Relaxed structures: Li2PbPAs

In Li2PbPAs, every As atom was replaced by Sb or Bi. Each began in the structure of Li2PbPAs, and the atoms and the lattice relaxed within its symmetry.

Li2PbPAs (P4mm), unstable to distortion according to a learned potential, relaxed in PBEsol (VASP):
{"group": "P4mm", "cell": {"a": 3.843, "c": 7.098}, "sites": [["As", "1b", 0.5, 0.5, 0.3462], ["Li", "2c", 0, 0.5, 0.5841], ["P", "1a", 0, 0, 0.8267], ["Pb", "1b", 0.5, 0.5, 0.9592]]}

Li2PbPSb (P4mm), held on the lattice of Li2PbPAs, relaxed in PBEsol (VASP):
{"group": "P4mm", "cell": {"a": 3.843, "c": 7.098}, "sites": [["Li", "2c", 0, 0.5, 0.6024], ["P", "1a", 0, 0, 0.8282], ["Pb", "1b", 0.5, 0.5, 0.9325], ["Sb", "1b", 0.5, 0.5, 0.3345]]}
